Relaxed point defects in InZnSnN3 (Cc)

Each is one defect in a periodic cell, named by the atoms that it adds and removes. Nearby atoms may have rearranged, and its site needn't be the most stable one. Unless it was free, the lattice is the bulk crystal's, which may come from another functional.

O in place of one N atom (In12N35OSn12Zn12, charge -1), loosely relaxed in r2SCAN+rVV10:
72
Lattice="-10.2954 0 -0.0115 -0.007 0 11.075 -5.1512 8.8713 5.5317" pbc="T T T"
O -6.115 0.354 1.582
N -3.293 0.969 2.112
N -10.214 1.106 2.199
In -5.247 1.88 2.728
Sn -8.367 1.947 2.791
Zn -1.657 2.025 2.801
N -1.782 2.047 4.827
N -6.951 5.009 4.811
N -3.413 4.956 4.836
N -5.181 1.898 4.908
N -8.571 2.051 4.923
N -5.177 7.846 4.943
N -10.34 4.928 4.962
In -10.357 1.046 5.545
Zn -6.903 0.981 5.548
Sn -3.407 1.033 5.508
Zn -12.023 3.927 5.549
Sn -8.582 4.021 5.542
In -5.238 3.973 5.512
Sn -13.717 6.933 5.492
Zn -6.884 6.885 5.554
In -10.399 7.017 5.628
N -6.904 0.911 7.577
N -3.365 0.946 7.598
N -12.078 3.858 7.577
N -8.49 3.887 7.632
N -13.65 6.868 7.587
N -6.88 6.864 7.583
N -10.295 1.056 7.719
N -5.162 4.021 7.678
N -10.216 6.807 7.767
Sn -8.519 1.921 8.294
In -5.175 1.949 8.263
Zn -1.724 1.984 8.35
In -10.326 4.79 8.343
Sn -3.395 4.888 8.277
Zn -6.866 4.985 8.322
Zn -11.937 7.801 8.3
Sn -8.525 7.848 8.28
In -5.168 7.904 8.302
N -12.082 7.967 10.305
N -8.502 2.016 10.398
N -5.136 1.956 10.408
N -1.781 2.026 10.376
N -6.944 5.005 10.351
N -3.387 4.983 10.366
N -8.529 7.934 10.369
N -10.32 4.849 10.496
N -5.175 7.842 10.471
Zn -6.841 0.93 10.928
In -10.347 6.936 11.036
Sn -13.707 6.954 11.034
In -10.339 1.047 11.116
Sn -3.422 1.04 11.103
Zn -12.03 3.911 11.095
Sn -8.55 3.994 11.104
In -5.213 3.996 11.055
Zn -6.878 6.884 11.093
N -12.081 3.901 13.117
N -13.701 6.85 13.114
N -6.932 6.863 13.124
N -8.561 3.965 13.174
N -5.187 3.978 13.222
N -10.305 6.963 13.193
Sn -3.428 4.873 13.821
Zn -12.015 7.882 13.797
Sn -8.566 7.852 13.839
In -10.366 4.911 13.871
Zn -6.891 4.972 13.853
In -5.207 7.86 13.854
N -12.119 7.893 15.791
N -8.568 7.941 15.933

O in place of one N atom (In24N71OSn24Zn24, charge +1), relaxed in r2SCAN+rVV10:
144
Lattice="0.0035 11.8284 -5.5375 10.2989 -5.9142 -5.526 -10.2919 -5.9142 -5.549" pbc="T T T"
N 0.018 1.024 -14.461
In -0.047 -1.042 -13.833
Zn -1.704 2 -13.827
Sn 1.705 1.966 -13.828
N -1.762 -3.885 -11.8
N 1.786 -3.9 -11.764
N -3.362 -0.949 -11.767
N 3.382 -0.917 -11.802
N -1.753 2.025 -11.804
N 1.794 2.006 -11.768
N -6.911 4.985 -11.782
N -3.359 4.962 -11.77
N 3.388 4.985 -11.796
N 6.926 4.966 -11.759
N 0.001 -6.961 -11.676
N 0 -1.046 -11.676
N -5.144 1.907 -11.684
N 5.14 1.904 -11.686
N 0.006 4.865 -11.68
In -0.046 -10.815 -11.091
Zn -1.704 -7.922 -11.06
Sn 1.765 -7.838 -11.094
Zn 3.446 -4.96 -11.055
Sn -3.382 -4.889 -11.082
In -0.037 -4.889 -11.073
Zn -1.706 -2.009 -11.055
In -5.184 -1.933 -11.072
Sn 1.76 -1.929 -11.077
In 5.111 -1.934 -11.059
Zn -6.85 0.948 -11.068
Sn -3.38 1.025 -11.091
In -0.039 1.016 -11.056
Sn 6.91 1.021 -11.069
Zn -1.697 3.904 -11.061
Zn 8.583 3.904 -11.051
Sn -8.544 3.977 -11.098
In -5.175 3.97 -11.088
Sn 1.768 3.99 -11.074
In 5.109 3.981 -11.059
Zn 3.449 0.95 -11.039
N -1.753 -7.952 -9.033
N 1.8 -7.932 -9.003
N -3.364 -4.972 -8.991
N 3.384 -4.99 -9.03
N -1.761 -2.032 -9.03
N 1.786 -2.01 -8.994
N -6.912 0.93 -9.042
N 3.384 0.925 -9.024
N 6.924 0.945 -8.986
N -3.366 0.95 -9.002
N -8.511 3.915 -9.007
N -1.765 3.879 -9.036
N 1.781 3.898 -8.991
N 8.527 3.877 -9.026
N -3.378 6.847 -9.007
N 3.382 6.833 -9.026
O -6.933 6.893 -8.998
N 6.936 6.855 -8.987
N 0.004 -4.867 -8.91
N -5.146 -1.912 -8.905
N 5.144 -1.91 -8.901
N 0.002 1.043 -8.901
N -5.154 4.018 -8.922
N 5.145 3.997 -8.901
N -0.006 6.955 -8.908
Sn -3.381 -6.951 -8.322
In -0.04 -6.926 -8.304
Zn 3.446 -6.857 -8.279
In -5.181 -3.979 -8.308
Sn 1.766 -3.984 -8.311
In 5.105 -3.979 -8.293
Zn -1.704 -3.91 -8.289
Sn -3.381 -1.024 -8.319
In -0.038 -1.027 -8.295
Zn 3.442 -0.952 -8.276
Sn 6.906 -1.029 -8.3
Zn -6.854 -0.95 -8.301
Sn -8.533 1.927 -8.324
In -5.187 1.931 -8.314
Sn 1.764 1.926 -8.302
In 5.106 1.931 -8.284
Zn -1.705 2.002 -8.286
Zn 8.584 2.001 -8.276
Zn -6.855 4.867 -8.266
Sn -3.382 4.877 -8.313
In -0.04 4.886 -8.299
Sn 6.908 4.881 -8.305
Zn 3.441 4.958 -8.279
Sn 1.76 7.838 -8.314
In 5.108 7.84 -8.3
In -5.126 7.878 -8.297
Zn -1.707 7.916 -8.289
N -1.766 -3.886 -6.263
N 8.526 -3.886 -6.251
N -6.913 -0.923 -6.274
N 3.383 -0.924 -6.252
N -1.765 2.031 -6.261
N 3.383 4.984 -6.254
N -1.774 7.94 -6.266
N -8.511 -3.909 -6.221
N 1.782 -3.903 -6.224
N -3.365 -0.942 -6.231
N 6.929 -0.948 -6.213
N -5.152 1.916 -6.151
N 1.782 2.009 -6.214
N -3.37 4.965 -6.229
N 1.781 7.923 -6.225
N -5.154 -4.004 -6.12
N 5.144 -4.002 -6.13
N -0.002 -1.048 -6.132
N 5.146 1.91 -6.122
N -0.005 4.867 -6.136
N -0.009 10.775 -6.145
Zn -6.853 -4.959 -5.632
Sn -3.381 -4.896 -5.557
In -5.185 -1.92 -5.554
Sn -3.389 1.032 -5.551
Zn 3.441 -4.963 -5.514
In -0.037 -4.891 -5.535
Sn 6.904 -4.889 -5.537
Zn -1.707 -2.007 -5.522
Sn 1.763 -1.93 -5.538
In 5.106 -1.933 -5.523
In -0.043 1.021 -5.529
Zn 3.443 0.95 -5.504
Zn -1.707 3.906 -5.516
Sn 1.759 3.986 -5.54
In -0.044 6.936 -5.538
N -1.779 -2.038 -3.497
N -3.376 0.945 -3.463
N 3.383 0.925 -3.472
N -1.771 3.883 -3.491
N 1.78 -2.014 -3.448
N -5.164 -1.916 -3.387
N 5.143 -1.916 -3.356
N -0.008 1.043 -3.361
N 1.776 3.903 -3.448
N -0.004 6.966 -3.372
Sn -3.392 -1.023 -2.782
In -0.048 -1.033 -2.773
Sn 1.755 1.928 -2.778
Zn -1.715 2.004 -2.752
In -0.049 4.894 -2.768
Zn 3.439 -0.957 -2.74
